Relaxed surfaces of ZnGa2Ti (Pmma)

Miller indices refer to the conventional cell with roughly a = 5.5 Å, b = 3.9 Å, c = 5.5 Å. A slab's termination, or an adsorbate's site, needn't be the most stable one. Unless it was free, the lattice is the bulk crystal's, which may come from another functional.

A (210) slab (20 Ga, 10 Ti and 10 Zn atoms), relaxed in r2SCAN:
40
Lattice="5.4957 0 0 0 9.5902 0 0 0 23.7174" pbc="T T F"
Ga 2.735 1.559 7.058
Ga 4.246 3.961 7.137
Ga 2.761 6.354 7.058
Ga 1.25 8.756 7.137
Zn 5.487 1.542 7.181
Zn 0.009 6.337 7.181
Ti 1.465 3.953 7.49
Ti 4.031 8.748 7.49
Ga 2.685 0.022 9.541
Ga 2.811 4.817 9.541
Ga 1.289 2.347 9.556
Zn 5.495 4.773 9.582
Ga 4.207 7.142 9.556
Zn 0.001 9.568 9.582
Ti 4.046 2.37 9.657
Ti 1.449 7.165 9.657
Ti 1.442 0.816 11.859
Ga 4.2 0.816 11.859
Zn 0 3.214 11.859
Ga 2.748 3.214 11.859
Ga 1.295 5.611 11.859
Ti 4.054 5.611 11.859
Zn 0 8.009 11.859
Ga 2.748 8.009 11.859
Zn 0.001 1.655 14.135
Ti 1.449 4.057 14.06
Zn 5.495 6.45 14.135
Ti 4.046 8.853 14.06
Ga 2.685 1.61 14.177
Ga 4.207 4.08 14.162
Ga 2.811 6.405 14.177
Ga 1.289 8.875 14.162
Ti 4.031 2.474 16.228
Ti 1.465 7.269 16.228
Zn 5.487 0.09 16.537
Zn 0.009 4.885 16.537
Ga 1.25 2.466 16.58
Ga 4.246 7.261 16.58
Ga 2.735 0.073 16.659
Ga 2.761 4.868 16.659

A (012) slab (20 Ga, 10 Ti and 10 Zn atoms), relaxed in r2SCAN:
40
Lattice="5.5073 0 0 0 9.5835 0 0 0 23.8693" pbc="T T F"
Ga 0 1.662 7.205
Ga 2.753 1.662 7.205
Ga 1.377 4.097 7.211
Zn 0.001 6.444 7.219
Zn 2.753 6.444 7.219
Ga 4.13 8.76 7.189
Ti 4.13 3.978 7.512
Ti 1.377 8.914 7.628
Zn 0.038 3.216 9.627
Zn 2.715 3.216 9.627
Ga 4.13 5.592 9.555
Ti 4.13 0.79 9.669
Ga 1.377 0.933 9.716
Ga 2.777 8.006 9.655
Ga 5.484 8.006 9.655
Ti 1.377 5.68 9.797
Ga 4.13 2.342 11.846
Zn 0 0 11.935
Zn 2.754 0 11.935
Ga 0 4.792 11.935
Ga 2.754 4.792 11.935
Ti 4.13 7.142 11.867
Ti 1.377 2.442 12.002
Ga 1.377 7.242 12.023
Ti 4.13 3.903 14.072
Ga 0.024 1.578 14.215
Ga 2.73 1.578 14.215
Zn 2.792 6.367 14.242
Zn 5.469 6.367 14.242
Ga 4.13 8.65 14.153
Ti 1.377 8.793 14.2
Ga 1.377 3.991 14.314
Ti 4.13 0.669 16.241
Ti 1.377 5.606 16.357
Zn 2.754 3.139 16.65
Zn 5.507 3.139 16.65
Ga 1.377 0.823 16.68
Ga 4.13 5.486 16.658
Ga 0 7.921 16.664
Ga 2.754 7.921 16.664

A (001) slab (24 Ga, 12 Ti and 12 Zn atoms), relaxed in r2SCAN:
48
Lattice="5.5073 0 0 0 7.8512 0 0 0 31.1871" pbc="T T F"
Zn 0.087 0 7.491
Zn 2.667 0 7.491
Ga 4.13 1.942 8.397
Ga 4.13 5.909 8.397
Ti 1.377 1.861 8.942
Ti 1.377 5.99 8.942
Ga 2.793 3.926 9.84
Ga 5.468 3.926 9.84
Ga 2.811 0 10.167
Ga 5.45 0 10.167
Ti 4.13 2.013 11.376
Ti 4.13 5.838 11.376
Ga 1.377 2.002 11.579
Ga 1.377 5.849 11.579
Zn 2.763 3.926 12.824
Zn 5.498 3.926 12.824
Zn 0.005 0 12.854
Zn 2.749 0 12.854
Ga 4.13 1.957 14.121
Ga 4.13 5.895 14.121
Ti 1.377 1.969 14.294
Ti 1.377 5.882 14.294
Ga 0.002 0 15.595
Ga 2.752 0 15.595
Ga 2.756 3.926 15.592
Ga 5.505 3.926 15.592
Ti 4.13 1.956 16.893
Ti 4.13 5.895 16.893
Ga 1.377 1.969 17.066
Ga 1.377 5.882 17.066
Zn 2.759 3.926 18.333
Zn 5.502 3.926 18.333
Zn 0.009 0 18.363
Zn 2.745 0 18.363
Ga 4.13 1.923 19.608
Ga 4.13 5.928 19.608
Ti 1.377 1.912 19.811
Ti 1.377 5.939 19.811
Ga 0.058 3.926 21.02
Ga 2.696 3.926 21.02
Ga 0.039 0 21.347
Ga 2.715 0 21.347
Ti 4.13 2.064 22.245
Ti 4.13 5.787 22.245
Ga 1.377 1.984 22.791
Ga 1.377 5.868 22.791
Zn 2.84 3.926 23.696
Zn 5.421 3.926 23.696

A (100) slab (24 Ga, 12 Ti and 12 Zn atoms), relaxed in r2SCAN:
48
Lattice="5.4957 0 0 0 7.8512 0 0 0 31.222" pbc="T T F"
Zn 0.073 0 7.539
Ga 2.717 0 7.48
Ga 4.235 1.984 8.452
Ga 4.235 5.867 8.452
Ti 1.446 1.871 8.89
Ti 1.446 5.981 8.89
Ga 2.839 3.926 9.78
Zn 0.017 3.926 9.926
Ga 2.852 0 10.123
Zn 5.464 0 10.2
Ga 1.27 1.997 11.492
Ti 4.031 2.005 11.467
Ti 4.031 5.846 11.467
Ga 1.27 5.854 11.492
Ga 2.742 3.926 12.815
Zn 0.001 0 12.877
Ga 2.747 0 12.855
Zn 5.483 3.926 12.857
Ti 1.454 1.968 14.23
Ga 4.218 1.959 14.237
Ti 1.454 5.883 14.23
Ga 4.218 5.892 14.237
Zn 0.002 0 15.61
Ga 2.745 0 15.619
Ga 2.75 3.926 15.603
Zn 5.494 3.926 15.612
Ga 1.277 1.966 16.985
Ti 4.042 1.958 16.992
Ga 1.277 5.885 16.985
Ti 4.042 5.893 16.992
Zn 5.495 3.926 18.345
Zn 0.012 0 18.365
Ga 2.754 0 18.407
Ga 2.749 3.926 18.367
Ga 4.226 1.929 19.73
Ga 4.226 5.922 19.73
Ti 1.465 1.921 19.755
Ti 1.465 5.93 19.755
Zn 0.031 3.926 21.022
Ga 2.644 3.926 21.099
Zn 5.479 0 21.296
Ga 2.657 0 21.442
Ti 4.049 2.055 22.332
Ti 4.049 5.796 22.332
Ga 1.261 1.942 22.77
Ga 1.261 5.91 22.77
Ga 2.779 3.926 23.742
Zn 5.423 3.926 23.683
